Relaxed crystal structures

Cd2TeS (P-4m2), relaxed in r2SCAN+rVV10:
{"group": "P-4m2", "cell": {"a": 4.388, "c": 6.136}, "sites": [["Cd", "2g", 0, 0.5, 0.2805], ["Te", "1a", 0, 0, 0], ["S", "1c", 0.5, 0.5, 0.5]]}

Cd2SeS (P-4m2), relaxed in r2SCAN+rVV10:
{"group": "P-4m2", "cell": {"a": 4.226, "c": 5.973}, "sites": [["Cd", "2g", 0, 0.5, 0.2619], ["Se", "1a", 0, 0, 0], ["S", "1c", 0.5, 0.5, 0.5]]}

Cd2SeS (P-4m2), relaxed in PBEsol:
{"group": "P-4m2", "cell": {"a": 4.21, "c": 5.949}, "sites": [["Cd", "2g", 0, 0.5, 0.2623], ["Se", "1a", 0, 0, 0], ["S", "1c", 0.5, 0.5, 0.5]]}

Zn2SeS (P-4m2), relaxed in PBEsol:
{"group": "P-4m2", "cell": {"a": 3.885, "c": 5.495}, "sites": [["Zn", "2g", 0, 0.5, 0.2633], ["Se", "1a", 0, 0, 0], ["S", "1c", 0.5, 0.5, 0.5]]}
